Relaxed point defects in FeTe2 (Pnnm)

Each is one defect in a periodic cell, named by the atoms that it adds and removes. Nearby atoms may have rearranged, and its site needn't be the most stable one. Unless it was free, the lattice is the bulk crystal's, which may come from another functional.

Cu in place of one Fe atom (CuFe15Te32, charge +1, atomic moments summing to 2 μB), loosely relaxed in r2SCAN:
48
Lattice="-10.4911 0 0 -5.2455 -6.2451 7.7605 -5.2455 6.2451 7.7605" pbc="T T T"
Te -3.803 -0.866 1.946
Te -6.686 0.858 1.931
Te -8.981 -0.899 2.036
Te -1.509 0.896 2.027
Te -11.664 -2.275 3.878
Te -6.409 -2.272 3.884
Fe -10.498 -0.005 3.896
Fe -5.256 -0.003 3.878
Te -9.317 2.259 3.871
Te -4.078 2.253 3.882
Fe -13.105 -3.118 5.819
Fe -7.878 -3.114 5.816
Te -14.281 -0.858 5.805
Te -9.043 -0.854 5.815
Te -11.939 0.851 5.824
Te -6.7 0.854 5.824
Fe -13.109 3.109 5.816
Fe -7.886 3.108 5.817
Te -9.327 -3.975 7.761
Te -14.515 -3.905 7.759
Te -6.416 -2.263 7.757
Te -11.656 -2.249 7.755
Fe -15.726 -0.005 7.758
Fe -10.485 -0.002 7.757
Te -14.568 2.265 7.76
Te -9.33 2.252 7.761
Te -6.472 3.9 7.755
Te -11.659 3.982 7.757
Cu -15.734 6.24 7.759
Fe -10.48 6.242 7.758
Fe -13.099 -3.118 9.695
Fe -7.874 -3.112 9.702
Te -14.281 -0.862 9.71
Te -9.043 -0.853 9.7
Te -11.939 0.848 9.691
Te -6.7 0.852 9.694
Fe -13.104 3.108 9.702
Fe -7.879 3.11 9.698
Te -16.901 -2.268 11.637
Te -11.663 -2.278 11.642
Fe -15.745 -0.002 11.637
Fe -10.499 -0.007 11.621
Te -14.57 2.256 11.633
Te -9.316 2.256 11.64
Te -19.473 -0.897 13.482
Te -12.001 0.894 13.49
Te -14.295 -0.867 13.569
Te -17.178 0.86 13.584

Cu in place of one Fe atom (CuFe33Te68, charge -1), relaxed in r2SCAN:
102
Lattice="0 -6.2451 11.6407 5.2455 12.4902 0 -10.4911 6.2451 7.7605" pbc="T T T"
Cu 0 0 0
Fe 2.604 9.338 1.944
Te -1.499 0.878 2.019
Te 1.444 5.392 1.95
Fe 0 -0.001 3.925
Te -4.077 2.267 3.888
Te 1.176 2.273 3.884
Te -1.19 3.981 3.889
Fe -0.007 6.243 3.885
Te 1.171 8.505 3.886
Te -1.183 10.225 3.885
Te 4.067 10.217 3.88
Fe -0.013 12.487 3.885
Te -1.449 0.86 5.827
Fe -2.631 3.123 5.827
Fe 2.622 3.122 5.82
Te -3.805 5.386 5.822
Te 1.44 5.384 5.823
Te -6.686 7.105 5.81
Te -1.452 7.103 5.819
Te 3.799 7.104 5.809
Fe -2.631 9.366 5.819
Fe 2.618 9.365 5.816
Te -3.803 11.632 5.82
Te 1.439 11.629 5.823
Te -1.445 13.344 5.822
Fe -2.604 15.602 5.798
Te -1.187 -2.26 7.75
Fe -0.004 0.001 7.765
Te -4.073 2.264 7.766
Te 1.17 2.262 7.754
Te -6.432 3.976 7.763
Te -1.187 3.98 7.76
Fe -5.25 6.239 7.763
Fe -0.014 6.244 7.756
Te -4.068 8.505 7.761
Te 1.166 8.516 7.751
Te -9.257 8.584 7.76
Te -6.413 10.232 7.762
Te -1.185 10.225 7.754
Fe -5.245 12.486 7.759
Fe -0.002 12.487 7.763
Te -4.077 14.765 7.763
Te 3.742 7.127 9.61
Te -3.806 -0.854 9.702
Te 1.444 -0.853 9.698
Te -1.448 0.858 9.701
Fe -7.845 3.104 9.727
Fe -2.625 3.124 9.703
Fe 2.607 3.093 9.695
Te -3.801 5.386 9.705
Te 1.438 5.385 9.692
Te -6.685 7.104 9.71
Te -1.446 7.103 9.697
Fe -7.854 9.396 9.706
Fe -2.623 9.366 9.698
Fe 2.598 9.385 9.674
Te -3.799 11.631 9.7
Te -6.691 13.342 9.703
Te -1.441 13.344 9.699
Te -8.989 5.362 9.792
Te -1.17 -2.275 11.639
Fe -5.245 0.002 11.639
Fe -0.002 0.004 11.642
Te -4.062 2.264 11.648
Te 1.166 2.257 11.64
Te 4.01 3.905 11.641
Te -1.179 3.984 11.641
Fe -5.233 6.245 11.646
Fe 0.002 6.251 11.639
Te -4.061 8.509 11.642
Te 1.185 8.514 11.639
Te -6.418 10.227 11.647
Te -1.174 10.225 11.636
Fe -5.243 12.488 11.637
Te -6.413 3.974 11.651
Te -4.06 14.75 11.651
Fe -2.643 -3.112 13.604
Te -3.802 -0.855 13.579
Te -6.686 0.861 13.578
Te -1.445 0.858 13.581
Fe -7.865 3.124 13.586
Fe -2.617 3.124 13.583
Te -9.046 5.385 13.592
Te -3.795 5.386 13.582
Te 1.438 5.385 13.591
Te -6.687 7.105 13.579
Te -1.442 7.104 13.579
Fe -2.616 9.367 13.574
Te -3.798 11.63 13.575
Fe -5.235 0.002 15.517
Te -9.314 2.272 15.521
Te -4.064 2.264 15.517
Te -6.418 3.984 15.515
Fe -5.24 6.247 15.517
Te -4.058 8.508 15.513
Te -6.423 10.216 15.518
Te -1.17 10.223 15.514
Fe -5.247 12.49 15.476
Te -3.749 11.611 17.382
Fe -7.851 3.151 17.458
Te -6.691 7.097 17.452

Cu in place of one Fe atom (CuFe33Te68, atomic moments summing to 1 μB), relaxed in r2SCAN:
102
Lattice="0 -6.2451 11.6407 5.2455 12.4902 0 -10.4911 6.2451 7.7605" pbc="T T T"
Cu 0 0 0
Fe 2.615 9.359 1.944
Te -1.499 0.879 2.034
Te 1.444 5.392 1.954
Fe 0 -0.001 3.924
Te -4.078 2.269 3.888
Te 1.174 2.272 3.89
Te -1.187 3.985 3.89
Fe -0.007 6.247 3.884
Te 1.172 8.508 3.886
Te -1.181 10.224 3.883
Te 4.071 10.217 3.887
Fe -0.011 12.487 3.885
Te -1.45 0.858 5.832
Fe -2.628 3.121 5.826
Fe 2.622 3.122 5.82
Te -3.803 5.384 5.821
Te 1.442 5.387 5.821
Te -6.68 7.099 5.809
Te -1.453 7.103 5.821
Te 3.798 7.103 5.805
Fe -2.63 9.367 5.818
Fe 2.619 9.366 5.816
Te -3.801 11.634 5.823
Te 1.441 11.632 5.824
Te -1.445 13.344 5.822
Fe -2.61 15.605 5.801
Te -1.186 -2.255 7.749
Fe 0 0.004 7.768
Te -4.071 2.265 7.766
Te 1.172 2.266 7.756
Te -6.427 3.976 7.763
Te -1.185 3.979 7.759
Fe -5.246 6.24 7.763
Fe -0.013 6.243 7.755
Te -4.067 8.508 7.76
Te 1.162 8.518 7.75
Te -9.271 8.577 7.758
Te -6.413 10.23 7.762
Te -1.184 10.225 7.755
Fe -5.25 12.496 7.758
Fe -0.002 12.488 7.763
Te -4.064 14.765 7.763
Te 3.739 7.126 9.594
Te -3.806 -0.854 9.701
Te 1.447 -0.855 9.698
Te -1.447 0.854 9.705
Fe -7.852 3.108 9.725
Fe -2.62 3.121 9.703
Fe 2.619 3.113 9.696
Te -3.798 5.383 9.707
Te 1.434 5.389 9.691
Te -6.679 7.101 9.71
Te -1.448 7.107 9.694
Fe -7.864 9.377 9.705
Fe -2.625 9.369 9.698
Fe 2.607 9.382 9.676
Te -3.798 11.635 9.696
Te -6.692 13.345 9.703
Te -1.44 13.344 9.7
Te -8.985 5.364 9.807
Te -1.182 -2.275 11.638
Fe -5.243 0.002 11.638
Fe 0.004 -0.006 11.643
Te -4.061 2.265 11.646
Te 1.168 2.26 11.639
Te 4.025 3.914 11.643
Te -1.178 3.982 11.641
Fe -5.233 6.247 11.646
Fe 0 6.25 11.638
Te -4.061 8.511 11.642
Te 1.181 8.514 11.638
Te -6.418 10.224 11.645
Te -1.174 10.225 11.635
Fe -5.246 12.485 11.633
Te -6.408 3.972 11.651
Te -4.06 14.745 11.652
Fe -2.636 -3.115 13.601
Te -3.801 -0.854 13.579
Te -6.686 0.859 13.577
Te -1.445 0.856 13.578
Fe -7.865 3.124 13.584
Fe -2.616 3.122 13.583
Te -9.044 5.387 13.596
Te -3.793 5.386 13.58
Te 1.434 5.391 13.592
Te -6.688 7.102 13.58
Te -1.443 7.107 13.58
Fe -2.618 9.369 13.575
Te -3.795 11.632 13.569
Fe -5.235 0.002 15.516
Te -9.316 2.273 15.514
Te -4.065 2.266 15.518
Te -6.417 3.982 15.515
Fe -5.239 6.243 15.517
Te -4.059 8.505 15.511
Te -6.42 10.218 15.511
Te -1.167 10.221 15.513
Fe -5.245 12.491 15.477
Te -6.69 7.097 17.447
Te -3.746 11.611 17.367
Fe -7.861 3.131 17.457
